Relaxed structures: P63/mmc PtSn(10-10) on Fm-3m Ca(100)

4 cells of PtSn(10-10) on 6 of Ca(100), with [0001] along [001]; the film is strained by +1.6% and +0.9% in the plane and −1.1% along its normal. The learned potential PET-MAD placed the film on the substrate, for up to three pairs of terminations. DFT then relaxed up to 6 Å on each side of the interface, with the rest of the substrate held and the rest of the film rigid, and the same atoms of each slab alone.

The interface (30 Ca, 32 Pt and 32 Sn atoms), relaxed in r2SCAN+rVV10:
94
Lattice="3.928 3.928 0 -11.7839 11.7839 0 0 0 38.4" pbc="T T F"
Ca -0.001 3.919 6.633
Ca -3.929 7.847 6.633
Ca -0.001 7.847 6.633
Ca -7.857 11.775 6.633
Ca -3.929 11.775 6.633
Ca -7.857 15.703 6.633
Ca 1.961 1.96 9.317
Ca -1.967 5.888 9.317
Ca 1.961 5.888 9.317
Ca -5.895 9.816 9.317
Ca -1.967 9.816 9.317
Ca -5.895 13.744 9.317
Ca 0 0 12.077
Ca -3.928 3.928 12.077
Ca 0 3.928 12.077
Ca -7.856 7.856 12.077
Ca -3.928 7.856 12.077
Ca -7.856 11.784 12.077
Ca -5.889 5.892 14.533
Ca 1.966 1.966 14.617
Ca -1.861 5.793 14.723
Ca -5.988 9.921 14.723
Ca -1.593 1.601 16.182
Ca -10.172 10.18 16.165
Ca -4.317 4.324 17.223
Ca -7.45 7.459 17.225
Ca -3.918 7.856 18.054
Ca -0.793 4.731 18.24
Ca -7.045 10.983 18.239
Ca -9.809 13.747 18.226
Sn -11.773 11.784 19.124
Sn -2.821 2.832 19.307
Sn -8.944 8.954 19.307
Sn -5.882 5.892 19.354
Pt -3.361 5.385 20.167
Pt -1.446 7.299 20.165
Pt -6.39 8.414 20.166
Pt -4.475 10.328 20.165
Pt -0.403 2.418 20.302
Pt 1.521 4.342 20.302
Pt -9.356 11.371 20.303
Pt -7.433 13.295 20.304
Sn -3.917 7.857 21.4
Sn -0.952 4.891 21.471
Sn -6.883 10.822 21.471
Sn -9.81 13.749 21.53
Sn -4.406 4.417 22.587
Sn -7.358 7.368 22.586
Sn -1.461 1.472 22.672
Sn -10.302 10.313 22.673
Pt -1.961 3.931 23.81
Pt 0.008 5.9 23.81
Pt -4.901 6.873 23.777
Pt -2.934 8.84 23.778
Pt -7.843 9.814 23.81
Pt -5.875 11.782 23.81
Pt -10.794 12.764 23.839
Pt -8.825 14.734 23.839
Sn 0.502 3.438 24.957
Sn -2.444 6.384 24.957
Sn -5.39 9.33 24.957
Sn -8.336 12.276 24.957
Sn -2.936 2.947 26.174
Sn -5.881 5.893 26.174
Sn -8.828 8.839 26.174
Sn -11.774 11.785 26.174
Pt -0.484 2.455 27.314
Pt 1.483 4.42 27.313
Pt -3.43 5.401 27.314
Pt -1.463 7.366 27.313
Pt -6.375 8.347 27.314
Pt -4.409 10.312 27.313
Pt -9.321 11.293 27.314
Pt -7.355 13.258 27.313
Sn -0.972 4.91 28.452
Sn -3.917 7.856 28.452
Sn -6.864 10.803 28.452
Sn -9.809 13.748 28.452
Sn -1.464 1.474 29.68
Sn -4.41 4.42 29.68
Sn -7.356 7.365 29.68
Sn -10.303 10.312 29.68
Pt -1.969 3.915 30.766
Pt 0.021 5.903 30.77
Pt -4.915 6.861 30.766
Pt -2.925 8.849 30.77
Pt -7.861 9.807 30.766
Pt -5.871 11.795 30.77
Pt -10.807 12.753 30.766
Pt -8.817 14.741 30.77
Sn 0.5 3.438 31.779
Sn -2.446 6.384 31.779
Sn -5.392 9.33 31.779
Sn -8.338 12.276 31.779

The strained slab of P63/mmc PtSn(10-10) alone (32 Pt and 32 Sn atoms), relaxed in r2SCAN+rVV10:
64
Lattice="3.928 3.928 0 -11.7839 11.7839 0 0 0 25.6" pbc="T T F"
Sn -2.933 2.947 6.572
Sn -5.879 5.893 6.572
Sn -8.825 8.839 6.572
Sn -11.771 11.785 6.572
Pt -0.481 2.454 7.666
Pt 1.489 4.423 7.667
Pt -3.427 5.4 7.666
Pt -1.458 7.369 7.667
Pt -6.373 8.346 7.666
Pt -4.403 10.315 7.667
Pt -9.319 11.292 7.666
Pt -7.349 13.261 7.667
Sn -0.969 4.912 8.648
Sn -3.915 7.858 8.648
Sn -6.861 10.804 8.648
Sn -9.807 13.75 8.648
Sn -1.46 1.475 9.96
Sn -4.406 4.421 9.96
Sn -7.352 7.367 9.96
Sn -10.298 10.313 9.96
Pt -1.943 3.938 11.043
Pt 0.005 5.886 11.043
Pt -4.889 6.884 11.043
Pt -2.941 8.832 11.043
Pt -7.835 9.83 11.043
Pt -5.886 11.778 11.043
Pt -10.781 12.776 11.043
Pt -8.832 14.724 11.043
Sn 0.504 3.439 12.191
Sn -2.442 6.385 12.191
Sn -5.388 9.331 12.191
Sn -8.334 12.277 12.191
Sn -2.933 2.949 13.408
Sn -5.879 5.895 13.408
Sn -8.825 8.841 13.408
Sn -11.771 11.787 13.408
Pt -0.481 2.456 14.548
Pt 1.486 4.421 14.548
Pt -3.427 5.402 14.548
Pt -1.46 7.367 14.548
Pt -6.373 8.348 14.548
Pt -4.406 10.313 14.548
Pt -9.319 11.294 14.548
Pt -7.352 13.259 14.548
Sn -0.969 4.912 15.687
Sn -3.915 7.858 15.687
Sn -6.861 10.804 15.687
Sn -9.807 13.75 15.687
Sn -1.462 1.475 16.914
Sn -4.408 4.421 16.914
Sn -7.354 7.367 16.914
Sn -10.3 10.313 16.914
Pt -1.966 3.917 18.001
Pt 0.024 5.904 18.004
Pt -4.912 6.863 18.001
Pt -2.922 8.85 18.004
Pt -7.858 9.809 18.001
Pt -5.868 11.796 18.004
Pt -10.804 12.755 18.001
Pt -8.814 14.742 18.004
Sn 0.503 3.439 19.014
Sn -2.443 6.385 19.014
Sn -5.389 9.331 19.014
Sn -8.335 12.277 19.014
